Relaxed structures from a DFT study of these cases:
- Si on Ga's site with added H near the interface of amorphous Al2O3 on amorphous InGaZnO4
- Si on Ga's site near the interface of amorphous Al2O3 on amorphous InGaZnO4

They can include metastable forms and reference structures, such as a clean host or a free molecule. Learned potentials proposed many of the starting structures, and made any amorphous part.

A periodic cell (Al52Ga19In20O158SiZn20, charge +1), relaxed in r2SCAN:
270
Lattice="11 0 0 0 11 0 0 0 25.6374" pbc="T T T"
O 7.572 9.486 0.226
O 0.275 9.918 0.241
Ga 8.301 3.76 0.312
In 2.576 3.955 0.501
Zn 6.943 0.261 0.67
Zn 3.542 0.547 0.672
O 5.708 7.193 0.66
Ga 5.697 5.308 1.08
O 8.979 5.33 1.103
In 3.581 7.518 1.071
O 1.392 7.721 1.138
In 9.409 9.085 1.054
O 5.846 3.233 1.18
In 10.958 6.142 1.179
O 3.842 5.391 1.329
O 9.083 2.663 1.605
Zn 10.988 2.895 1.63
O 3.348 9.816 1.588
O 0.418 0.973 1.738
O 3.098 2.209 1.65
Zn 1.469 9.646 1.834
O 0.942 4.46 2.195
O 5.838 0.293 2.358
O 9.652 7.548 2.55
O 8.801 10.605 2.46
Ga 5.802 2.126 2.58
O 6.405 5.559 2.87
Zn 8.462 5.814 2.959
Ga 10.376 0.305 3.079
O 4.316 7.699 3.084
Ga 2.857 2.03 3.443
Zn 8.868 2.876 3.505
O 0.408 9.732 3.497
In 4.289 9.88 3.473
O 1.048 6.701 3.715
O 7.166 2.105 3.833
O 4.608 2.69 3.918
Zn 4.994 4.704 3.97
Ga 1.333 4.86 3.991
Ga 10.749 7.987 3.984
In 7.385 10.922 4.116
O 2.941 0.368 4.163
Zn 2.874 7.115 4.231
O 9.394 4.546 4.252
In 6.06 7.329 4.283
O 1.659 2.999 4.401
O 10.119 1.47 4.484
O 6.033 9.393 4.471
O 3.216 5.191 4.592
O 7.955 6.881 5.004
Zn 1.619 10.219 5.016
O 2.942 8.829 5.098
Ga 5.755 2.439 5.508
O 6.199 4.253 5.534
O 8.768 10.038 5.459
Zn 0.162 2.936 5.705
O 10.69 8.123 5.795
O 0.865 4.892 5.922
O 6.637 0.917 5.957
In 8.348 4.984 5.966
O 5.088 6.833 6.118
In 9.78 0.523 6.448
In 2.813 4.054 6.399
In 8.697 8.217 6.586
O 4.2 2.394 6.66
O 0.836 10.748 6.713
Zn 0.323 6.521 6.768
In 3.85 8.287 6.888
Zn 2.746 0.922 7.137
O 9.793 2.584 7.076
O 1.56 2.53 7.228
Zn 5.749 5.387 7.275
O 4.176 10.411 7.258
O 9.433 6.283 7.404
O 1.768 7.636 7.636
In 6.405 10.79 7.64
O 7.475 4.399 7.787
O 7.072 8.78 7.776
Ga 0.826 9.254 7.836
O 8.488 0.388 8.132
O 4.047 4.582 8.085
In 8.121 2.523 8.529
Ga 4.446 2.628 8.607
O 10.149 9.018 8.621
O 6.117 1.841 8.702
In 0.291 2.946 8.868
Zn 8.573 5.475 9.044
O 4.203 8.311 8.964
O 3.361 1.121 9.148
Ga 3.911 10.215 9.155
O 6.008 6.083 9.289
O 1.98 9.743 9.259
In 6.28 8.125 9.601
O 0.122 1.046 9.694
O 9.472 3.761 9.683
Zn 2.32 7.751 9.712
Ga 4.486 5.264 9.85
O 5.744 10.311 9.765
O 1.674 4.029 10.003
In 9.463 10.902 9.952
Ga 10.034 7.89 10.139
O 8.385 7.023 10.255
Zn 1.807 0.315 10.387
O 4.472 3.475 10.373
O 0.592 6.975 10.432
Zn 6.198 1.115 10.576
O 8.119 1.43 10.567
O 3.567 6.593 10.832
Ga 2.831 3.131 11.218
O 9.799 9.357 11.294
In 0.966 5.286 11.625
O 3.069 9.76 11.705
O 2.198 1.54 11.775
In 9.154 2.765 11.774
O 5.57 8.413 11.93
Zn 7.652 6.254 12.022
Si 4.482 7.145 12.113
O 5.224 1.197 12.193
O 10.938 3.58 12.311
O 8.128 4.489 12.415
O 5.554 5.968 12.397
Zn 4.752 10.349 12.422
O 2.757 4.421 12.517
O 10.096 1.011 12.784
Ga 0.903 1.324 13.045
O 8.214 7.85 13.136
Ga 9.774 9.01 13.102
Ga 2.21 9.213 13.231
O 3.465 7.472 13.32
O 0.53 8.292 13.388
Zn 4.324 4.718 13.498
O 0.309 5.65 13.606
Ga 5.939 1.953 13.665
O 7.784 2.132 13.723
Ga 6.607 8.442 13.759
O 1.446 10.798 13.928
O 5.863 3.747 14.047
O 6.139 10.187 14.017
Al 0.008 3.994 14.123
Al 7.719 4.025 14.07
O 0.973 2.534 14.366
Al 0.56 7.003 14.619
O 9.459 9.922 14.633
In 9.312 1.056 14.806
O 9.382 3.735 14.876
O 7.456 5.586 15.016
O 3.065 9.227 14.999
O 5.708 7.627 15.223
O 4.13 5.715 15.302
Al 3.659 7.531 15.261
O 5.286 1.425 15.359
O 1.991 6.763 15.549
Al 1.934 10.453 15.63
O 10.182 7.248 15.658
Al 6.149 10.911 15.65
O 3.078 3.424 15.803
Al 5.823 5.706 15.818
O 0.652 4.296 16.04
Al 2.445 5.071 16.045
Al 1.409 2.537 16.093
Al 8.607 6.495 16.076
Al 9.812 8.985 16.126
O 7.788 0.305 16.205
O 2.255 1.012 16.302
Al 4.595 2.759 16.392
O 8.155 8.255 16.358
O 0.469 9.67 16.361
O 10.528 1.87 16.5
Al 9.77 3.55 16.691
O 5.732 4.113 16.762
O 5.503 9.746 16.785
Al 6.496 8.23 16.942
O 8.893 5.13 17.195
O 8.043 2.79 17.255
O 3.913 7.675 17.256
O 6.635 6.403 17.355
Al 7.252 4.306 17.637
O 2.724 10.167 17.668
Al 7.869 1.129 17.773
O 2.482 5.249 17.812
O 4.294 1.952 17.919
Al 4.175 9.308 17.854
O 1.536 2.604 18.045
Al 2.633 1.066 18.135
Al 0.985 9.595 18.066
Al 2.725 6.889 18.343
O 10.302 3.517 18.497
O 1.357 7.956 18.547
O 10.158 9.1 18.507
O 6.459 0.519 18.644
Al 10.871 1.789 18.623
Al 1.141 4.322 18.633
O 9.305 0.804 18.743
O 6.718 8.503 18.717
O 0.866 0.214 18.816
O 0.096 5.755 18.876
Al 9.44 5.053 19.214
Al 7.185 6.789 19.151
O 7.447 4.75 19.335
O 8.925 6.844 19.316
Al 10.679 7.444 19.26
Al 5.106 1.52 19.469
O 4.532 9.345 19.634
Al 9.461 10.295 19.645
Al 6.363 9.971 19.802
O 3.329 0.895 19.874
O 3.45 6.742 19.943
O 1.869 4.256 20.332
O 0.439 1.925 20.432
O 5.935 6.394 20.354
O 5.98 2.807 20.453
O 7.98 10.172 20.51
Al 0.961 0.209 20.709
Al 4.832 7.769 20.75
Al 6.139 4.629 20.797
O 2.057 9.767 20.843
O 5.552 0.358 20.88
O 9.758 4.72 20.941
Al 3.745 10.484 20.947
O 0.096 7.488 20.988
Al 2.938 5.481 21.063
O 10.437 10.365 21.068
Al 1.287 3.008 21.468
O 6.186 8.786 21.462
O 4.366 4.579 21.638
Al 6.588 1.664 21.822
Al 0.043 5.795 21.809
Al 1.651 8.183 21.771
O 3.6 8.245 22.01
Al 7.58 9.619 22.142
O 1.811 6.291 22.153
O 8.257 2.347 22.252
O 7.179 4.862 22.305
Al 8.864 4.201 22.392
O 0.986 0.48 22.524
O 2.682 2.465 22.494
O 0.43 3.986 22.633
O 3.855 10.939 22.76
Al 4.132 3.376 22.921
Al 10.598 10.248 22.864
O 6.974 0.107 23.008
O 9.053 9.085 22.991
O 5.601 2.405 23.13
O 9.78 5.949 23.091
Al 2.456 0.863 23.302
O 0.756 8.865 23.273
O 5.02 6.444 23.61
Al 4.138 7.913 23.636
Al 6.575 5.766 23.715
Al 5.338 10.836 23.745
Al 9.275 7.471 23.768
Al 8.703 1.732 23.873
O 9.994 0.537 24.186
O 9.311 3.551 24.207
O 7.576 7.173 24.195
Al 0.1 3.946 24.331
O 5.353 9.129 24.254
O 4.054 3.483 24.69
O 2.822 8.052 24.767
O 2.141 0.541 24.964
Al 5.71 2.652 25.024
Al 1.039 8.399 25.012
O 6.696 4.615 25.104
O 5.193 0.817 25.235
O 7.499 1.961 25.181
O 0.996 5.155 25.224
O 10.265 7.666 25.235
Al 6.555 8.23 25.203
O 0.582 2.583 25.342
Al 0.436 0.75 25.5

A periodic cell (Al52Ga19In20O158SiZn20, net moment 1 μB), relaxed in r2SCAN:
270
Lattice="11 0 0 0 11 0 0 0 25.6374" pbc="T T T"
O 7.585 9.488 0.202
O 0.284 9.917 0.22
Ga 8.303 3.766 0.312
In 2.575 3.954 0.498
O 5.704 7.187 0.632
Zn 6.975 0.26 0.702
Zn 3.554 0.549 0.681
In 9.419 9.093 1.045
Ga 5.695 5.303 1.071
O 8.974 5.343 1.085
In 3.581 7.525 1.075
O 1.396 7.727 1.122
O 5.844 3.231 1.161
In 10.96 6.146 1.177
O 3.841 5.396 1.303
O 3.083 2.206 1.645
O 9.09 2.673 1.597
Zn 10.995 2.891 1.641
O 3.34 9.822 1.591
O 0.404 0.965 1.729
Zn 1.462 9.652 1.837
O 0.946 4.469 2.169
O 5.819 0.296 2.346
O 8.78 10.623 2.429
O 9.646 7.555 2.523
Ga 5.79 2.13 2.568
O 6.397 5.56 2.848
Zn 8.45 5.826 2.953
Ga 10.354 0.31 3.08
O 4.305 7.711 3.079
Ga 2.84 2.041 3.446
Zn 8.861 2.893 3.503
O 0.391 9.738 3.487
In 4.265 9.895 3.489
O 1.042 6.716 3.673
O 7.162 2.112 3.803
O 4.593 2.704 3.887
Zn 4.985 4.718 3.967
Ga 1.329 4.878 3.974
Ga 10.733 7.986 3.967
In 7.37 10.939 4.118
O 2.906 0.38 4.181
O 9.383 4.565 4.245
Zn 2.863 7.126 4.236
In 6.041 7.335 4.286
O 1.618 3.019 4.359
O 10.103 1.484 4.473
O 6.017 9.405 4.471
O 3.202 5.205 4.564
O 7.947 6.898 4.969
Zn 1.577 10.207 5.038
O 2.928 8.84 5.099
O 8.773 10.078 5.447
Ga 5.726 2.462 5.492
O 6.185 4.267 5.515
Zn 0.131 2.979 5.667
O 10.669 8.138 5.769
O 6.605 0.937 5.931
O 0.856 4.943 5.908
In 8.303 4.994 5.957
O 5.072 6.838 6.121
In 2.799 4.115 6.416
In 9.768 0.566 6.468
In 8.667 8.247 6.546
O 4.162 2.402 6.597
O 0.834 10.777 6.746
Zn 0.293 6.564 6.769
In 3.86 8.31 6.887
Zn 2.759 0.985 7.041
O 9.726 2.663 7.029
O 1.51 2.568 7.186
O 4.157 10.444 7.258
Zn 5.663 5.398 7.35
O 9.395 6.326 7.395
In 6.362 10.849 7.639
O 1.74 7.707 7.659
O 7.425 4.432 7.785
O 7.051 8.848 7.758
Ga 0.832 9.331 7.923
O 8.434 0.436 8.13
O 4.01 4.562 8.085
In 8.077 2.564 8.519
Ga 4.412 2.749 8.572
O 6.059 1.88 8.678
O 10.145 9.082 8.673
In 0.214 3.083 8.777
Zn 8.511 5.535 9.024
O 4.207 8.357 8.96
O 3.33 1.209 9.092
Ga 3.881 10.262 9.144
O 5.997 6.105 9.284
O 1.987 9.812 9.385
O 10.92 1.175 9.593
Zn 2.305 7.686 9.643
In 6.296 8.155 9.572
O 9.414 3.831 9.677
O 5.657 10.361 9.87
O 1.645 3.968 10.015
In 9.361 10.905 9.973
Zn 1.653 0.611 10.066
Ga 10.022 7.914 10.161
Ga 4.74 5.317 10.342
O 8.35 7.084 10.252
O 4.514 3.469 10.427
O 0.551 6.956 10.431
Zn 6.106 1.236 10.567
O 8.048 1.477 10.586
O 3.442 6.655 10.843
Ga 2.836 3.086 11.202
O 9.809 9.373 11.34
In 1.008 5.282 11.618
O 2.188 1.446 11.696
In 9.158 2.808 11.723
O 3.423 9.075 11.892
Zn 7.61 6.287 11.972
O 5.413 6 12.062
Si 4.306 7.441 12.071
O 5.751 8.383 12.062
O 5.176 1.168 12.236
O 10.941 3.574 12.302
Zn 4.993 10.277 12.347
O 8.116 4.524 12.408
O 2.762 4.361 12.511
O 10.097 1.017 12.785
Ga 0.917 1.273 13.008
Ga 9.796 8.968 13.132
O 8.29 7.771 13.217
Ga 2.235 9.104 13.301
O 0.56 8.239 13.442
Zn 4.297 4.918 13.469
O 3.557 7.18 13.486
O 0.376 5.605 13.637
Ga 5.886 2.017 13.668
O 7.739 2.154 13.737
Ga 6.687 8.403 13.832
O 1.573 10.754 13.865
O 5.831 3.83 13.997
Al 0.033 3.945 14.102
Al 7.726 4.027 14.053
O 6.244 10.159 14.062
O 0.995 2.475 14.349
Al 0.59 6.942 14.674
O 9.513 9.914 14.655
In 9.293 1.06 14.785
O 9.405 3.698 14.865
O 7.483 5.552 15.042
O 3.092 9.144 15.023
Al 3.695 7.452 15.331
O 5.742 7.57 15.264
O 5.308 1.424 15.366
O 4.153 5.647 15.435
O 2.005 6.714 15.633
Al 1.979 10.412 15.618
O 10.211 7.22 15.704
Al 6.183 10.909 15.661
O 3.081 3.37 15.833
Al 5.856 5.642 15.853
Al 1.419 2.486 16.086
O 0.665 4.242 16.058
Al 2.467 5.016 16.09
Al 8.63 6.472 16.093
Al 9.843 8.966 16.149
O 7.819 0.295 16.218
O 2.272 0.966 16.299
Al 4.606 2.73 16.413
O 8.173 8.236 16.357
O 0.518 9.637 16.35
O 10.556 1.837 16.504
Al 9.816 3.528 16.684
O 5.78 4.048 16.786
O 5.527 9.727 16.787
Al 6.513 8.197 16.944
O 8.929 5.1 17.204
O 8.093 2.761 17.272
O 3.949 7.647 17.293
O 6.675 6.361 17.376
Al 7.297 4.267 17.654
O 2.759 10.136 17.677
Al 7.899 1.106 17.786
O 4.309 1.909 17.931
O 2.509 5.202 17.854
Al 4.212 9.285 17.868
Al 2.651 1.029 18.141
O 1.56 2.562 18.053
Al 1.022 9.567 18.059
Al 2.744 6.855 18.356
O 10.334 3.489 18.506
O 10.177 9.074 18.48
Al 10.894 1.757 18.616
Al 1.156 4.28 18.649
O 1.379 7.929 18.55
O 6.485 0.494 18.651
O 6.739 8.475 18.718
O 0.889 0.181 18.812
O 9.332 0.773 18.751
O 0.121 5.728 18.877
Al 9.467 5.026 19.216
Al 7.209 6.762 19.156
O 8.949 6.821 19.314
Al 10.703 7.416 19.253
O 7.481 4.718 19.35
Al 5.123 1.485 19.479
O 4.558 9.318 19.644
Al 9.486 10.261 19.641
Al 6.386 9.942 19.807
O 3.345 0.859 19.887
O 3.466 6.719 19.959
O 1.877 4.229 20.347
O 5.952 6.365 20.349
O 0.457 1.897 20.43
O 5.997 2.779 20.451
O 8.005 10.142 20.509
Al 0.986 0.183 20.704
Al 6.156 4.6 20.797
Al 4.855 7.74 20.761
O 2.07 9.738 20.835
O 5.574 0.329 20.884
O 9.779 4.699 20.943
O 0.115 7.465 20.982
Al 3.761 10.443 20.961
Al 2.952 5.454 21.07
O 10.463 10.335 21.061
Al 1.292 2.979 21.477
O 6.215 8.755 21.46
O 4.382 4.549 21.63
Al 6.606 1.641 21.825
Al 0.061 5.775 21.813
Al 1.665 8.165 21.77
O 3.62 8.252 22.006
Al 7.597 9.602 22.146
O 8.27 2.332 22.249
O 1.83 6.275 22.157
O 7.193 4.846 22.3
Al 8.877 4.188 22.393
O 1.007 0.459 22.517
O 2.694 2.444 22.492
O 0.444 3.97 22.636
O 3.871 10.925 22.763
Al 4.144 3.353 22.919
Al 10.614 10.235 22.863
O 6.988 0.09 23.004
O 9.072 9.073 22.988
O 5.613 2.384 23.124
O 9.789 5.939 23.082
Al 2.471 0.847 23.305
O 0.772 8.851 23.265
O 5.03 6.435 23.56
Al 4.153 7.907 23.634
Al 6.583 5.759 23.704
Al 9.286 7.458 23.767
Al 5.354 10.829 23.753
Al 8.716 1.728 23.876
O 10.008 0.532 24.172
O 9.318 3.545 24.197
O 7.583 7.168 24.181
O 5.368 9.12 24.242
Al 0.105 3.941 24.334
O 4.061 3.473 24.681
O 2.835 8.047 24.757
O 2.152 0.539 24.965
Al 5.718 2.64 25.022
Al 1.05 8.394 25.009
O 6.7 4.61 25.088
O 5.202 0.811 25.234
O 7.509 1.953 25.176
O 0.998 5.16 25.209
O 10.276 7.664 25.224
Al 6.57 8.228 25.198
O 0.587 2.579 25.338
Al 0.446 0.748 25.501

A periodic cell (Al52Ga19In20O158SiZn20, charge +1), relaxed in r2SCAN:
270
Lattice="11 0 0 0 11 0 0 0 25.6374" pbc="T T T"
O 7.574 9.485 0.223
O 0.275 9.918 0.239
Ga 8.303 3.76 0.316
In 2.576 3.957 0.5
Zn 6.946 0.258 0.678
Zn 3.542 0.549 0.673
O 5.705 7.191 0.657
Ga 5.697 5.306 1.083
O 8.973 5.337 1.099
In 3.579 7.517 1.077
O 1.392 7.722 1.138
In 9.41 9.085 1.056
O 5.85 3.231 1.179
In 10.956 6.143 1.175
O 3.842 5.39 1.329
O 3.091 2.209 1.646
O 9.092 2.669 1.609
Zn 10.999 2.898 1.641
O 3.346 9.817 1.589
O 0.413 0.971 1.738
Zn 1.467 9.649 1.836
O 0.944 4.475 2.191
O 5.834 0.292 2.36
O 9.653 7.548 2.547
O 8.793 10.603 2.462
Ga 5.804 2.126 2.582
O 6.399 5.561 2.872
Zn 8.456 5.818 2.957
Ga 10.367 0.307 3.08
O 4.307 7.701 3.091
Ga 2.852 2.039 3.443
Zn 8.866 2.884 3.51
O 0.405 9.735 3.497
In 4.286 9.886 3.475
O 1.05 6.707 3.727
O 7.167 2.103 3.832
O 4.604 2.696 3.907
Zn 4.987 4.706 3.977
Ga 1.345 4.864 3.995
Ga 10.746 7.989 3.983
In 7.375 10.926 4.125
O 2.938 0.376 4.163
O 9.374 4.557 4.259
Zn 2.871 7.123 4.251
In 6.043 7.326 4.297
O 1.628 3.002 4.368
O 10.11 1.47 4.486
O 6.023 9.394 4.482
O 3.215 5.195 4.609
O 7.941 6.896 5.004
Zn 1.613 10.229 5.015
O 2.944 8.843 5.108
Ga 5.733 2.445 5.511
O 6.181 4.256 5.538
O 8.759 10.052 5.47
Zn 0.166 2.945 5.693
O 10.674 8.134 5.793
O 0.872 4.905 5.933
O 6.608 0.918 5.956
In 8.301 4.99 5.961
O 5.084 6.834 6.144
In 9.771 0.542 6.455
In 2.822 4.105 6.462
O 4.178 2.398 6.642
In 8.678 8.23 6.585
O 0.832 10.768 6.71
Zn 0.301 6.533 6.758
In 3.863 8.31 6.894
Zn 2.764 0.951 7.115
O 9.764 2.616 7.056
O 1.545 2.547 7.215
O 4.167 10.426 7.295
Zn 5.691 5.388 7.35
O 9.409 6.295 7.397
O 1.759 7.661 7.627
In 6.37 10.806 7.654
O 7.444 4.405 7.788
O 7.071 8.804 7.808
Ga 0.83 9.28 7.831
O 8.452 0.411 8.123
O 4.057 4.551 8.154
In 8.089 2.536 8.525
Ga 4.428 2.682 8.608
O 10.147 9.052 8.608
O 6.084 1.848 8.704
In 0.236 3.004 8.813
Zn 8.534 5.499 9.029
O 4.207 8.329 8.965
O 3.342 1.149 9.142
Ga 3.89 10.222 9.208
O 6.042 6.082 9.322
O 1.961 9.759 9.288
O 0.013 1.097 9.609
In 6.262 8.132 9.62
O 9.429 3.785 9.684
Zn 2.317 7.715 9.656
O 5.723 10.316 9.825
In 9.403 10.904 9.942
O 1.637 3.985 10.001
Ga 10.074 7.926 10.116
Zn 1.706 0.435 10.218
Ga 4.702 5.235 10.223
O 8.436 7.053 10.249
O 4.484 3.409 10.438
O 0.582 6.956 10.406
Zn 6.143 1.156 10.583
O 8.078 1.439 10.575
O 3.475 6.628 10.809
Ga 2.797 3.085 11.199
O 9.83 9.383 11.289
In 0.967 5.275 11.602
O 2.158 1.476 11.727
O 3.208 9.623 11.733
In 9.143 2.757 11.761
Zn 8.012 6.305 12.03
O 5.636 8.258 11.999
O 5.322 5.749 12.132
Si 4.408 7.112 12.096
O 5.212 1.195 12.228
O 10.91 3.578 12.306
O 8.113 4.509 12.408
O 2.699 4.353 12.521
Zn 4.804 10.334 12.465
O 10.089 0.983 12.779
Ga 0.899 1.289 13.035
Ga 9.838 9.075 13.105
O 8.29 7.874 13.162
Ga 2.252 9.197 13.226
O 3.471 7.394 13.365
O 0.56 8.293 13.384
Zn 4.247 4.668 13.533
O 0.292 5.652 13.589
Ga 5.939 1.979 13.672
O 7.786 2.155 13.704
Ga 6.638 8.406 13.757
O 1.481 10.779 13.915
O 6.179 10.159 14.011
O 5.859 3.774 14.06
Al 0.013 3.986 14.11
Al 7.721 4.039 14.067
O 0.965 2.51 14.349
Al 0.569 6.996 14.612
O 9.492 9.937 14.656
In 9.312 1.069 14.804
O 9.385 3.732 14.871
O 7.471 5.597 15.005
O 3.092 9.21 14.998
O 5.725 7.6 15.215
O 4.136 5.695 15.32
Al 3.665 7.509 15.273
O 5.299 1.417 15.356
O 1.992 6.746 15.554
Al 1.958 10.437 15.624
Al 6.162 10.899 15.639
O 10.2 7.244 15.665
O 3.086 3.411 15.788
Al 5.834 5.686 15.817
O 0.662 4.284 16.019
Al 1.411 2.521 16.078
Al 2.443 5.057 16.052
Al 8.624 6.494 16.077
Al 9.833 8.98 16.142
O 7.793 0.31 16.196
O 2.263 1.001 16.294
Al 4.603 2.749 16.392
O 8.167 8.252 16.354
O 0.499 9.654 16.356
O 10.537 1.867 16.496
Al 9.779 3.547 16.688
O 5.746 4.098 16.765
O 5.515 9.731 16.772
Al 6.508 8.216 16.937
O 8.902 5.123 17.19
O 8.055 2.784 17.256
O 3.922 7.663 17.256
O 6.648 6.391 17.352
Al 7.264 4.298 17.642
O 2.743 10.16 17.664
Al 7.874 1.122 17.77
O 2.488 5.235 17.816
O 4.3 1.945 17.918
Al 4.191 9.297 17.851
O 1.544 2.597 18.035
Al 2.641 1.058 18.131
Al 1.006 9.588 18.062
Al 2.734 6.877 18.345
O 10.312 3.511 18.494
O 1.368 7.948 18.548
O 10.165 9.093 18.486
O 6.464 0.509 18.639
Al 10.879 1.781 18.616
Al 1.148 4.309 18.641
O 9.313 0.793 18.734
O 6.724 8.494 18.711
O 0.877 0.207 18.808
O 0.106 5.747 18.874
Al 9.449 5.047 19.215
Al 7.194 6.782 19.15
O 7.46 4.744 19.337
O 8.934 6.84 19.309
Al 10.689 7.437 19.255
Al 5.112 1.512 19.469
O 4.54 9.336 19.632
Al 9.469 10.284 19.637
Al 6.37 9.961 19.8
O 3.335 0.887 19.872
O 3.458 6.731 19.944
O 1.875 4.246 20.336
O 0.446 1.919 20.424
O 5.942 6.386 20.351
O 5.987 2.8 20.45
O 7.988 10.163 20.504
Al 0.97 0.202 20.703
Al 6.144 4.622 20.799
Al 4.839 7.76 20.752
O 2.063 9.761 20.837
O 5.559 0.351 20.876
O 9.764 4.716 20.941
Al 3.752 10.476 20.947
O 0.102 7.484 20.983
Al 2.944 5.473 21.066
O 10.446 10.356 21.058
Al 1.288 2.998 21.471
O 6.194 8.779 21.457
O 4.372 4.571 21.638
Al 6.594 1.658 21.823
Al 0.048 5.792 21.81
Al 1.656 8.18 21.77
O 3.605 8.243 22.008
Al 7.585 9.615 22.139
O 1.815 6.286 22.152
O 8.262 2.344 22.253
O 7.184 4.858 22.305
Al 8.869 4.198 22.393
O 0.991 0.477 22.516
O 2.686 2.46 22.495
O 0.431 3.979 22.633
O 3.86 10.935 22.758
Al 4.137 3.369 22.922
Al 10.602 10.245 22.86
O 6.977 0.102 23.003
O 9.059 9.082 22.987
O 5.606 2.4 23.129
O 9.782 5.949 23.088
Al 2.459 0.857 23.301
O 0.762 8.864 23.271
O 5.023 6.441 23.601
Al 4.141 7.91 23.637
Al 6.578 5.763 23.714
Al 5.341 10.834 23.746
Al 9.277 7.469 23.768
Al 8.708 1.732 23.875
O 10 0.536 24.181
O 9.313 3.55 24.207
O 7.577 7.172 24.194
Al 0.102 3.942 24.332
O 5.356 9.126 24.251
O 4.058 3.481 24.689
O 2.824 8.049 24.767
O 2.142 0.537 24.962
Al 5.714 2.651 25.026
Al 1.041 8.399 25.012
O 6.696 4.612 25.102
O 5.196 0.815 25.235
O 7.504 1.957 25.183
O 0.997 5.156 25.218
O 10.268 7.667 25.233
Al 6.557 8.229 25.203
O 0.584 2.582 25.345
Al 0.438 0.75 25.502
